Relaxed structures from a DFT study of the reaction Hf-O-H* + TiCl4 → Hf-O-TiCl3* + HCl (next cycle's ligand exchange; following O-H* + HfCl4 → O-HfCl3* + HCl and then O-HfCl3* + H2O → O-HfCl2(OH)* + HCl and then O-HfCl2(OH)* + H2O → O-HfCl(OH)2* + HCl and then O-HfCl(OH)2* + H2O → O-Hf(OH)3* + HCl; the grafted Hf is bonded to one O and one OH of the surface) on α-cristobalite SiO2(101) with 4.9 single silanols per nm²

They can include metastable forms and reference structures, such as a clean host or a free molecule. Learned potentials proposed many of the starting structures, and made any amorphous part.

A slab (Cl4H18HfO67Si32Ti), relaxed in r2SCAN+rVV10 with the first 40 atoms held:
123
Lattice="12.8567 0 0 -2.0524 12.6918 0 0 0 27.5" pbc="T T F"
H 7.08 2.814 6
H 3.353 5.987 6
H -0.375 9.16 6
H 8.755 12.333 6
H 1.73 0.184 6.474
H 10.859 3.357 6.474
H 7.132 6.53 6.474
H 3.405 9.703 6.474
O 5.86 1.102 7.332
O 2.133 4.275 7.332
O 11.262 7.448 7.332
O 7.535 10.621 7.332
Si 6.589 2.542 7.355
Si 2.862 5.715 7.355
Si -0.866 8.888 7.355
Si 8.264 12.061 7.355
Si 2.254 0.294 7.843
O 9.266 0.518 7.774
Si 11.383 3.467 7.843
O 5.539 3.691 7.774
Si 7.656 6.64 7.843
O 1.812 6.864 7.774
Si 3.929 9.813 7.843
O 10.942 10.037 7.774
O 0 2.816 7.898
O 9.129 5.989 7.898
O 5.402 9.162 7.898
O 1.675 12.335 7.898
Si 5.232 0.017 8.345
O 2.383 1.84 8.29
Si 1.505 3.19 8.345
O 11.512 5.013 8.29
Si 10.634 6.363 8.345
O 7.785 8.186 8.29
Si 6.907 9.536 8.345
O 4.058 11.358 8.29
O 7.806 2.577 8.414
O 4.078 5.75 8.414
O 0.351 8.923 8.414
O 9.48 12.096 8.414
Si 1.649 8.064 8.845
Si 9.108 1.72 8.851
O 10.408 2.676 8.864
Si 5.376 4.891 8.854
O 6.679 5.846 8.864
O 2.951 9.021 8.866
Si 10.781 11.238 8.851
O -0.774 12.194 8.862
O 5.249 0.669 9.824
O 1.534 3.844 9.817
O 10.632 7.003 9.828
O 6.926 10.17 9.83
O 5.174 4.306 10.345
O 1.445 7.464 10.331
O 10.603 10.656 10.345
O 8.94 1.134 10.351
O 0.095 2.182 11.235
O 1.771 11.672 11.211
Si 4.575 0.413 11.263
Si 0.879 3.599 11.266
O 9.227 5.364 11.311
Si 10.004 6.785 11.299
O 5.523 8.482 11.269
Si 6.301 9.897 11.288
O -0.134 4.806 11.612
O 5.26 11.099 11.634
O 3.568 1.601 11.656
O 8.999 7.997 11.657
Si 1.959 7.657 11.848
Si 9.453 1.363 11.871
Si 5.686 4.497 11.872
Si -1.747 10.877 11.869
O 10.915 0.743 12.132
O 7.156 3.863 12.057
O 3.43 7.04 12.065
O -0.281 10.239 12.096
O 9.547 2.922 12.245
O 2.087 9.224 12.232
O -1.601 12.447 12.214
O 5.813 6.059 12.254
Si 1.264 10.616 12.337
O 5.76 0.407 12.38
Si 12.467 1.124 12.369
O 2.047 3.616 12.38
Si 8.679 4.282 12.392
O 11.2 6.81 12.385
Si 4.97 7.427 12.38
O 7.459 9.962 12.406
Si 5.062 12.298 12.68
O 8.393 0.561 12.82
Si 3.352 2.753 12.79
O 4.654 3.712 12.839
Si -0.361 5.926 12.764
O 0.93 6.908 12.845
Si 8.801 9.131 12.808
O 10.064 10.137 12.843
O -0.156 1.779 13.838
O 5.226 8.073 13.838
O 1.61 11.257 13.778
O 8.763 4.875 13.893
H 0.753 1.755 14.173
O 2.965 2.113 14.22
O -0.707 5.229 14.186
O 4.72 11.633 14.186
H 9.629 5.1 14.252
O 8.65 8.51 14.286
H -0.31 4.376 14.39
H 4.49 8.368 14.403
H 7.833 8.049 14.5
H 2.328 8.749 14.621
H 3.587 1.561 14.737
H 5.445 11.226 14.685
O 3.024 9.162 15.152
Hf 2.791 11.341 15.327
O 4.606 0.536 15.796
H 4.917 1.135 16.477
Cl 1.082 7.336 16.634
O 1.624 10.485 16.768
Cl 4.586 10.701 17.007
Ti 2.728 8.708 17.133
Cl 4.43 7.305 17.261
H 1.307 10.903 17.575
Cl 2.392 9.152 19.287

A slab (Cl4H18HfO67Si32Ti), relaxed in r2SCAN+rVV10 with the first 40 atoms held:
123
Lattice="12.8567 0 0 -2.0524 12.6918 0 0 0 27.5" pbc="T T F"
H 7.08 2.814 6
H 3.353 5.987 6
H -0.375 9.16 6
H 8.755 12.333 6
H 1.73 0.184 6.474
H 10.859 3.357 6.474
H 7.132 6.53 6.474
H 3.405 9.703 6.474
O 5.86 1.102 7.332
O 2.133 4.275 7.332
O 11.262 7.448 7.332
O 7.535 10.621 7.332
Si 6.589 2.542 7.355
Si 2.862 5.715 7.355
Si -0.866 8.888 7.355
Si 8.264 12.061 7.355
Si 2.254 0.294 7.843
O 9.266 0.518 7.774
Si 11.383 3.467 7.843
O 5.539 3.691 7.774
Si 7.656 6.64 7.843
O 1.812 6.864 7.774
Si 3.929 9.813 7.843
O 10.942 10.037 7.774
O 0 2.816 7.898
O 9.129 5.989 7.898
O 5.402 9.162 7.898
O 1.675 12.335 7.898
Si 5.232 0.017 8.345
O 2.383 1.84 8.29
Si 1.505 3.19 8.345
O 11.512 5.013 8.29
Si 10.634 6.363 8.345
O 7.785 8.186 8.29
Si 6.907 9.536 8.345
O 4.058 11.358 8.29
O 7.806 2.577 8.414
O 4.078 5.75 8.414
O 0.351 8.923 8.414
O 9.48 12.096 8.414
Si 9.109 1.721 8.85
Si 1.644 8.061 8.842
O 10.407 2.678 8.864
Si 5.374 4.891 8.852
O 6.678 5.848 8.865
O 2.952 9.015 8.867
Si 10.787 11.238 8.857
O -0.775 12.201 8.86
O 5.237 0.66 9.826
O 1.539 3.871 9.8
O 10.644 6.998 9.829
O 6.902 10.16 9.841
O 5.171 4.313 10.346
O 1.395 7.435 10.305
O 8.954 1.136 10.35
O 10.665 10.664 10.364
O 0.125 2.19 11.205
Si 0.88 3.622 11.242
Si 4.587 0.441 11.284
O 9.197 5.403 11.326
Si 10.015 6.798 11.3
O 5.488 8.542 11.346
Si 6.298 9.944 11.32
O 1.787 11.701 11.307
O 3.578 1.642 11.643
O -0.165 4.801 11.584
O 9.035 8.036 11.634
O 5.282 11.155 11.692
Si 1.941 7.63 11.809
Si 9.479 1.397 11.863
Si 5.685 4.494 11.871
O 3.416 6.982 11.937
Si -1.696 10.905 11.894
O 10.941 0.778 12.128
O 7.153 3.857 12.051
O 2.12 9.196 12.141
O 9.572 2.964 12.205
O -0.239 10.275 12.198
O -1.573 12.479 12.226
O 2.051 3.671 12.348
O 5.82 6.066 12.253
Si 4.917 7.395 12.33
O 5.792 0.482 12.373
Si 12.494 1.156 12.359
Si 8.671 4.296 12.389
O 11.198 6.804 12.4
O 7.481 9.987 12.416
Si 1.336 10.585 12.4
Si 5.08 12.375 12.726
O 8.427 0.626 12.835
Si 3.335 2.786 12.778
Si -0.36 5.908 12.755
O 0.933 6.887 12.826
Si 8.83 9.154 12.784
O 10.074 10.185 12.847
O 4.647 3.739 12.852
O -0.124 1.846 13.814
O 8.726 4.848 13.905
O 4.955 7.972 13.87
O 1.795 11.085 13.86
H 0.792 1.836 14.137
O 2.907 2.148 14.193
O -0.663 5.188 14.175
H 9.55 5.211 14.245
O 8.64 8.367 14.183
H -0.405 4.264 14.274
O 4.791 11.784 14.257
H 5.627 7.577 14.446
H 3.544 1.584 14.703
H 5.592 11.612 14.778
H 8.448 8.872 14.98
H 4.244 8.977 15.026
O 4.625 0.696 15.539
Hf 2.807 11.423 15.494
O 4.079 9.607 15.781
H 5.072 1.293 16.142
Cl 7.294 10.628 16.26
Cl 6.146 7.561 16.66
O 1.555 10.804 16.778
Ti 5.437 9.651 17.085
Cl 4.556 11.915 17.417
H 1.206 10.693 17.658
Cl 5.111 9.301 19.231

A slab (Cl4H18HfO67Si32Ti), relaxed in r2SCAN+rVV10 with the first 40 atoms held:
123
Lattice="12.8567 0 0 -2.0524 12.6918 0 0 0 27.5" pbc="T T F"
H 7.08 2.814 6
H 3.353 5.987 6
H -0.375 9.16 6
H 8.755 12.333 6
H 1.73 0.184 6.474
H 10.859 3.357 6.474
H 7.132 6.53 6.474
H 3.405 9.703 6.474
O 5.86 1.102 7.332
O 2.133 4.275 7.332
O 11.262 7.448 7.332
O 7.535 10.621 7.332
Si 6.589 2.542 7.355
Si 2.862 5.715 7.355
Si -0.866 8.888 7.355
Si 8.264 12.061 7.355
Si 2.254 0.294 7.843
O 9.266 0.518 7.774
Si 11.383 3.467 7.843
O 5.539 3.691 7.774
Si 7.656 6.64 7.843
O 1.812 6.864 7.774
Si 3.929 9.813 7.843
O 10.942 10.037 7.774
O 0 2.816 7.898
O 9.129 5.989 7.898
O 5.402 9.162 7.898
O 1.675 12.335 7.898
Si 5.232 0.017 8.345
O 2.383 1.84 8.29
Si 1.505 3.19 8.345
O 11.512 5.013 8.29
Si 10.634 6.363 8.345
O 7.785 8.186 8.29
Si 6.907 9.536 8.345
O 4.058 11.358 8.29
O 7.806 2.577 8.414
O 4.078 5.75 8.414
O 0.351 8.923 8.414
O 9.48 12.096 8.414
Si 1.648 8.063 8.847
Si 9.108 1.72 8.852
O 10.407 2.677 8.865
Si 5.378 4.891 8.852
O 6.677 5.851 8.863
O 2.953 9.019 8.865
Si 10.782 11.237 8.856
O -0.776 12.196 8.863
O 5.227 0.664 9.824
O 1.519 3.849 9.813
O 10.658 7.011 9.82
O 6.903 10.189 9.825
O 5.2 4.307 10.348
O 1.443 7.459 10.329
O 8.941 1.143 10.356
O 10.614 10.653 10.353
O 0.099 2.18 11.248
O 9.188 5.369 11.239
Si 4.553 0.447 11.273
Si 0.86 3.61 11.261
Si 9.985 6.78 11.262
O 5.467 8.542 11.262
Si 6.261 9.954 11.282
O 1.724 11.72 11.271
O 3.567 1.667 11.634
O -0.175 4.807 11.592
O 8.975 7.995 11.59
O 5.244 11.156 11.661
Si 9.442 1.382 11.879
Si 5.68 4.523 11.88
Si 1.93 7.68 11.854
Si -1.757 10.866 11.889
O 7.152 3.915 12.136
O 3.403 7.053 12.081
O 10.902 0.768 12.155
O 9.544 2.949 12.237
O 5.813 6.102 12.218
O 2.083 9.248 12.191
O -0.293 10.245 12.154
O -1.639 12.435 12.239
Si 4.939 7.445 12.331
O 5.75 0.464 12.371
Si 12.46 1.13 12.387
O 2.028 3.668 12.371
Si 8.694 4.315 12.373
O 11.142 6.794 12.392
O 7.434 9.978 12.391
Si 1.262 10.631 12.39
Si -0.393 5.929 12.743
Si 8.755 9.11 12.747
Si 5.034 12.349 12.727
O 8.379 0.608 12.838
Si 3.331 2.8 12.786
O 4.628 3.775 12.845
O 0.885 6.918 12.824
O 10.03 10.098 12.835
O 8.92 4.98 13.842
O 5.096 8.087 13.833
O 1.634 11.218 13.835
O -0.148 1.789 13.851
H 0.766 1.77 14.176
O 2.94 2.155 14.205
H 9.823 4.939 14.185
O -0.749 5.223 14.165
H 5.986 8.116 14.216
O 8.383 8.396 14.159
O 4.709 11.711 14.227
H -0.275 4.42 14.406
H 8.797 7.555 14.376
H 3.607 1.636 14.727
H 3.946 8.95 14.754
H 5.437 11.599 14.853
O 3.533 9.448 15.503
Hf 2.685 11.466 15.474
O 4.703 0.758 15.565
H 5.115 1.326 16.218
Cl 3.692 6.757 16.789
O 1.43 10.94 16.803
Cl 6.42 8.648 17.111
Ti 4.234 8.867 17.164
Cl 4.579 11.452 17.263
H 1.218 10.852 17.73
Cl 3.295 9.078 19.15

A slab (Cl4H18HfO67Si32Ti), relaxed in r2SCAN+rVV10 with the first 40 atoms held:
123
Lattice="12.8567 0 0 -2.0524 12.6918 0 0 0 27.5" pbc="T T F"
H 7.08 2.814 6
H 3.353 5.987 6
H -0.375 9.16 6
H 8.755 12.333 6
H 1.73 0.184 6.474
H 10.859 3.357 6.474
H 7.132 6.53 6.474
H 3.405 9.703 6.474
O 5.86 1.102 7.332
O 2.133 4.275 7.332
O 11.262 7.448 7.332
O 7.535 10.621 7.332
Si 6.589 2.542 7.355
Si 2.862 5.715 7.355
Si -0.866 8.888 7.355
Si 8.264 12.061 7.355
Si 2.254 0.294 7.843
O 9.266 0.518 7.774
Si 11.383 3.467 7.843
O 5.539 3.691 7.774
Si 7.656 6.64 7.843
O 1.812 6.864 7.774
Si 3.929 9.813 7.843
O 10.942 10.037 7.774
O 0 2.816 7.898
O 9.129 5.989 7.898
O 5.402 9.162 7.898
O 1.675 12.335 7.898
Si 5.232 0.017 8.345
O 2.383 1.84 8.29
Si 1.505 3.19 8.345
O 11.512 5.013 8.29
Si 10.634 6.363 8.345
O 7.785 8.186 8.29
Si 6.907 9.536 8.345
O 4.058 11.358 8.29
O 7.806 2.577 8.414
O 4.078 5.75 8.414
O 0.351 8.923 8.414
O 9.48 12.096 8.414
Si 1.649 8.064 8.844
Si 9.108 1.72 8.85
O 10.407 2.676 8.865
Si 5.376 4.891 8.854
O 6.679 5.846 8.864
O 2.951 9.022 8.866
Si 10.781 11.237 8.85
O -0.775 12.195 8.862
O 5.251 0.672 9.823
O 1.527 3.839 9.821
O 10.63 7.004 9.827
O 6.931 10.174 9.827
O 8.939 1.133 10.35
O 5.174 4.307 10.345
O 1.45 7.462 10.329
O 10.606 10.645 10.341
O 1.756 11.692 11.212
Si 4.574 0.424 11.261
O 0.087 2.203 11.267
Si 0.881 3.614 11.279
O 9.237 5.368 11.322
Si 10.006 6.792 11.3
O 5.529 8.488 11.266
Si 6.305 9.904 11.285
O -0.117 4.832 11.629
O 5.261 11.105 11.627
O 3.577 1.621 11.653
O 8.998 8.002 11.656
Si 1.973 7.671 11.841
Si 9.455 1.361 11.87
Si 5.695 4.503 11.869
Si -1.743 10.875 11.863
O 7.163 3.864 12.049
O 10.914 0.734 12.127
O 3.44 7.046 12.064
O -0.278 10.235 12.097
O 9.553 2.92 12.241
O 5.827 6.065 12.245
O 2.106 9.242 12.204
O -1.594 12.448 12.189
Si 1.267 10.622 12.331
O 5.758 0.408 12.38
Si 12.465 1.117 12.377
O 2.055 3.629 12.389
Si 8.685 4.28 12.394
O 11.206 6.83 12.383
Si 4.981 7.431 12.376
O 7.461 9.971 12.405
Si 5.062 12.301 12.676
O 8.392 0.564 12.82
Si 3.362 2.767 12.792
O 4.664 3.726 12.844
Si -0.35 5.961 12.771
Si 8.801 9.138 12.806
O 10.067 10.142 12.842
O 0.944 6.939 12.852
O 5.24 8.072 13.836
O 1.612 11.25 13.778
O -0.168 1.724 13.865
O 8.761 4.862 13.899
H 0.741 1.72 14.195
O 2.985 2.122 14.224
O -0.71 5.294 14.204
O 4.723 11.628 14.18
H 9.624 5.084 14.266
O 8.647 8.516 14.285
H 4.502 8.36 14.403
H -0.172 4.571 14.536
H 7.823 8.069 14.498
H 2.323 8.731 14.64
H 3.608 1.566 14.731
H 5.451 11.226 14.678
O 3.027 9.15 15.155
Hf 2.799 11.33 15.322
O 4.62 0.522 15.799
H 4.919 1.116 16.49
Cl 1.101 7.336 16.675
O 1.646 10.482 16.778
Cl 4.606 10.683 16.995
Ti 2.759 8.71 17.146
Cl 4.455 7.299 17.261
H 1.334 10.907 17.583
Cl 2.442 9.163 19.301

A slab (Cl3H17HfO67Si32Ti), relaxed in r2SCAN+rVV10 with the first 40 atoms held:
121
Lattice="12.8567 0 0 -2.0524 12.6918 0 0 0 27.5" pbc="T T F"
H 7.08 2.814 6
H 3.353 5.987 6
H -0.375 9.16 6
H 8.755 12.333 6
H 1.73 0.184 6.474
H 10.859 3.357 6.474
H 7.132 6.53 6.474
H 3.405 9.703 6.474
O 5.86 1.102 7.332
O 2.133 4.275 7.332
O 11.262 7.448 7.332
O 7.535 10.621 7.332
Si 6.589 2.542 7.355
Si 2.862 5.715 7.355
Si -0.866 8.888 7.355
Si 8.264 12.061 7.355
Si 2.254 0.294 7.843
O 9.266 0.518 7.774
Si 11.383 3.467 7.843
O 5.539 3.691 7.774
Si 7.656 6.64 7.843
O 1.812 6.864 7.774
Si 3.929 9.813 7.843
O 10.942 10.037 7.774
O 0 2.816 7.898
O 9.129 5.989 7.898
O 5.402 9.162 7.898
O 1.675 12.335 7.898
Si 5.232 0.017 8.345
O 2.383 1.84 8.29
Si 1.505 3.19 8.345
O 11.512 5.013 8.29
Si 10.634 6.363 8.345
O 7.785 8.186 8.29
Si 6.907 9.536 8.345
O 4.058 11.358 8.29
O 7.806 2.577 8.414
O 4.078 5.75 8.414
O 0.351 8.923 8.414
O 9.48 12.096 8.414
Si 1.651 8.064 8.848
Si 9.107 1.719 8.852
O 10.407 2.676 8.865
Si 5.379 4.893 8.854
O 6.679 5.85 8.862
O 2.951 9.024 8.863
Si 10.779 11.236 8.852
O -0.776 12.193 8.864
O 5.226 0.664 9.825
O 1.512 3.829 9.826
O 10.65 7.008 9.822
O 6.927 10.189 9.821
O 1.473 7.461 10.332
O 10.582 10.645 10.341
O 8.931 1.136 10.352
O 5.204 4.324 10.356
O 9.189 5.363 11.249
O 5.47 8.536 11.241
Si 4.549 0.461 11.274
O 0.072 2.19 11.282
Si 0.853 3.609 11.281
Si 9.978 6.778 11.266
Si 6.268 9.942 11.264
O 1.703 11.745 11.279
O 3.575 1.689 11.635
O -0.162 4.823 11.611
O 8.964 7.991 11.597
O 5.247 11.152 11.61
Si 9.426 1.367 11.878
Si 5.683 4.549 11.889
Si 1.952 7.706 11.86
Si 11.079 10.858 11.869
O 10.883 0.743 12.149
O 7.148 3.923 12.148
O 3.421 7.092 12.121
O -0.315 10.223 12.097
O 9.532 2.933 12.234
O 5.816 6.119 12.245
O 2.084 9.281 12.172
O -1.646 12.428 12.214
O 5.75 0.467 12.373
Si 12.438 1.111 12.395
O 2.015 3.649 12.402
Si 8.695 4.307 12.381
O 11.134 6.797 12.395
Si 4.962 7.48 12.369
O 7.423 9.978 12.393
Si 1.223 10.635 12.368
Si -0.385 5.96 12.749
Si 8.745 9.11 12.75
Si 5.025 12.32 12.694
O 8.354 0.596 12.832
Si 3.343 2.811 12.796
O 0.883 6.957 12.812
O 10.021 10.099 12.832
O 4.628 3.797 12.85
O 5.191 8.172 13.834
O 1.51 11.211 13.839
O -0.193 1.721 13.881
O 8.929 4.954 13.854
H 0.711 1.701 14.225
O 3.012 2.152 14.228
H 9.834 4.918 14.193
O -0.733 5.291 14.19
H 6.082 8.088 14.206
O 8.375 8.413 14.169
O 4.676 11.604 14.158
H 5.103 10.755 14.347
H 8.832 7.608 14.432
H -0.128 4.642 14.559
H 3.73 1.713 14.739
Hf 2.646 11.539 15.384
O 5.017 0.796 15.469
H 5.802 1.346 15.465
Cl 2.719 6.785 15.559
O 3.734 9.903 15.868
Ti 3.913 8.33 16.585
O 1.438 11.371 16.844
Cl 6.049 7.825 16.888
H 1.183 10.885 17.627
Cl 3.018 8.541 18.588

A slab (Cl3H17HfO67Si32Ti), relaxed in r2SCAN+rVV10 with the first 40 atoms held:
121
Lattice="12.8567 0 0 -2.0524 12.6918 0 0 0 27.5" pbc="T T F"
H 7.08 2.814 6
H 3.353 5.987 6
H -0.375 9.16 6
H 8.755 12.333 6
H 1.73 0.184 6.474
H 10.859 3.357 6.474
H 7.132 6.53 6.474
H 3.405 9.703 6.474
O 5.86 1.102 7.332
O 2.133 4.275 7.332
O 11.262 7.448 7.332
O 7.535 10.621 7.332
Si 6.589 2.542 7.355
Si 2.862 5.715 7.355
Si -0.866 8.888 7.355
Si 8.264 12.061 7.355
Si 2.254 0.294 7.843
O 9.266 0.518 7.774
Si 11.383 3.467 7.843
O 5.539 3.691 7.774
Si 7.656 6.64 7.843
O 1.812 6.864 7.774
Si 3.929 9.813 7.843
O 10.942 10.037 7.774
O 0 2.816 7.898
O 9.129 5.989 7.898
O 5.402 9.162 7.898
O 1.675 12.335 7.898
Si 5.232 0.017 8.345
O 2.383 1.84 8.29
Si 1.505 3.19 8.345
O 11.512 5.013 8.29
Si 10.634 6.363 8.345
O 7.785 8.186 8.29
Si 6.907 9.536 8.345
O 4.058 11.358 8.29
O 7.806 2.577 8.414
O 4.078 5.75 8.414
O 0.351 8.923 8.414
O 9.48 12.096 8.414
Si 1.646 8.063 8.846
Si 9.107 1.719 8.855
O 10.408 2.674 8.865
Si 5.378 4.895 8.856
O 6.681 5.848 8.864
O 2.952 9.017 8.865
Si 10.782 11.237 8.853
O -0.775 12.196 8.862
O 5.228 0.658 9.829
O 1.529 3.831 9.822
O 10.653 7.007 9.822
O 6.945 10.164 9.832
O 1.41 7.456 10.32
O 10.606 10.656 10.347
O 8.924 1.15 10.361
O 5.195 4.352 10.368
O 0.092 2.147 11.231
O 9.23 5.324 11.24
O 5.483 8.495 11.229
Si 4.571 0.413 11.281
Si 0.862 3.572 11.262
Si 10 6.751 11.27
Si 6.305 9.887 11.281
O 1.758 11.679 11.269
O -0.174 4.762 11.6
O 8.972 7.943 11.623
O 5.278 11.096 11.627
O 3.576 1.617 11.671
Si 1.931 7.644 11.838
Si 9.422 1.354 11.891
Si 5.672 4.545 11.905
Si 11.098 10.856 11.88
O 3.405 7.004 11.989
O 10.889 0.743 12.137
O 7.146 3.931 12.134
O -0.293 10.228 12.118
O 2.078 9.208 12.2
O -1.635 12.424 12.25
O 9.51 2.912 12.293
O 5.78 6.101 12.341
Si 4.911 7.463 12.342
O 5.78 0.425 12.371
Si 12.445 1.107 12.375
O 2.02 3.603 12.387
Si 8.693 4.302 12.383
O 11.168 6.771 12.385
O 7.448 9.903 12.418
Si 1.26 10.591 12.376
Si -0.382 5.892 12.746
Si 5.047 12.264 12.7
O 8.369 0.55 12.843
Si 3.342 2.769 12.8
O 4.634 3.746 12.848
O 0.907 6.864 12.815
Si 8.793 9.064 12.788
O 10.033 10.099 12.824
O 5.034 8.274 13.746
O -0.187 1.785 13.838
O 8.889 4.996 13.844
O 1.591 11.189 13.83
H 0.705 1.718 14.207
O 3.005 2.149 14.25
H 9.793 5.012 14.188
O -0.741 5.188 14.168
O 8.639 8.376 14.24
O 4.676 11.548 14.163
H 8.548 7.419 14.28
H 5.082 10.681 14.328
H -0.325 4.344 14.369
H 5.153 7.791 14.576
H 3.746 1.761 14.767
H 5.906 1.38 15.161
O 5.119 0.889 15.404
Hf 2.657 11.649 15.389
Cl 1.59 7.776 15.962
O 3.728 10.103 16.167
Cl 5.073 7.227 16.783
O 1.344 11.654 16.754
Ti 3.344 8.622 16.974
H 0.824 11.501 17.538
Cl 2.896 9.04 19.084

A slab (Cl3H17HfO67Si32Ti), relaxed in r2SCAN+rVV10 with the first 40 atoms held:
121
Lattice="12.8567 0 0 -2.0524 12.6918 0 0 0 27.5" pbc="T T F"
H 7.08 2.814 6
H 3.353 5.987 6
H -0.375 9.16 6
H 8.755 12.333 6
H 1.73 0.184 6.474
H 10.859 3.357 6.474
H 7.132 6.53 6.474
H 3.405 9.703 6.474
O 5.86 1.102 7.332
O 2.133 4.275 7.332
O 11.262 7.448 7.332
O 7.535 10.621 7.332
Si 6.589 2.542 7.355
Si 2.862 5.715 7.355
Si -0.866 8.888 7.355
Si 8.264 12.061 7.355
Si 2.254 0.294 7.843
O 9.266 0.518 7.774
Si 11.383 3.467 7.843
O 5.539 3.691 7.774
Si 7.656 6.64 7.843
O 1.812 6.864 7.774
Si 3.929 9.813 7.843
O 10.942 10.037 7.774
O 0 2.816 7.898
O 9.129 5.989 7.898
O 5.402 9.162 7.898
O 1.675 12.335 7.898
Si 5.232 0.017 8.345
O 2.383 1.84 8.29
Si 1.505 3.19 8.345
O 11.512 5.013 8.29
Si 10.634 6.363 8.345
O 7.785 8.186 8.29
Si 6.907 9.536 8.345
O 4.058 11.358 8.29
O 7.806 2.577 8.414
O 4.078 5.75 8.414
O 0.351 8.923 8.414
O 9.48 12.096 8.414
Si 1.651 8.063 8.846
Si 9.107 1.722 8.851
O 10.409 2.675 8.866
Si 5.376 4.893 8.851
O 6.68 5.847 8.863
O 2.95 9.025 8.863
Si 10.78 11.236 8.856
O -0.775 12.193 8.863
O 5.243 0.653 9.832
O 1.503 3.834 9.823
O 10.67 7.003 9.823
O 6.927 10.181 9.824
O 5.172 4.322 10.347
O 1.478 7.446 10.326
O 8.917 1.163 10.357
O 10.594 10.653 10.353
Si 4.564 0.444 11.278
O 0.117 2.18 11.306
Si 0.868 3.615 11.29
O 9.205 5.369 11.263
Si 10.016 6.773 11.274
O 5.493 8.512 11.257
Si 6.282 9.919 11.271
O 1.709 11.735 11.275
O 3.599 1.675 11.643
O -0.156 4.815 11.638
O 9.002 7.992 11.588
O 5.255 11.126 11.624
Si 1.975 7.686 11.846
Si 9.433 1.374 11.878
Si 5.698 4.529 11.864
Si 11.09 10.854 11.885
O 7.162 3.878 12.045
O 10.891 0.737 12.098
O 3.441 7.06 12.107
O 2.112 9.267 12.144
O -0.3 10.22 12.111
O 5.848 6.094 12.238
O -1.645 12.42 12.249
O 9.534 2.929 12.29
O 5.75 0.425 12.397
Si 12.435 1.107 12.402
O 2.059 3.668 12.378
Si 8.687 4.302 12.371
O 11.169 6.779 12.402
Si 4.983 7.45 12.383
O 7.444 9.96 12.393
Si 1.245 10.613 12.354
Si 5.047 12.308 12.692
O 8.379 0.57 12.824
Si 3.365 2.815 12.783
Si -0.343 5.954 12.788
O 0.92 6.963 12.825
Si 8.77 9.093 12.756
O 4.665 3.778 12.853
O 10.045 10.078 12.852
O 5.299 8.069 13.846
O 1.569 11.175 13.83
O 12.565 1.714 13.896
O 8.929 4.904 13.859
H 8.783 5.842 14.025
H 0.593 1.907 14.231
O 3.002 2.168 14.218
O 8.496 8.332 14.17
O 4.732 11.591 14.176
O -0.458 5.322 14.268
H 11.648 4.747 14.447
H 7.557 8.238 14.377
H 4.624 8.558 14.379
H 5.352 10.897 14.442
H 3.671 1.641 14.683
O 3.682 9.479 15.405
Hf 2.75 11.265 15.36
O 4.986 0.662 15.505
Cl 7.656 2.443 15.66
H 3.428 8.852 16.087
Ti 6.097 1.283 16.663
O 1.576 11.005 16.82
Cl 4.781 11.985 17.423
H 1.09 11.049 17.638
Cl 5.03 2.421 18.208
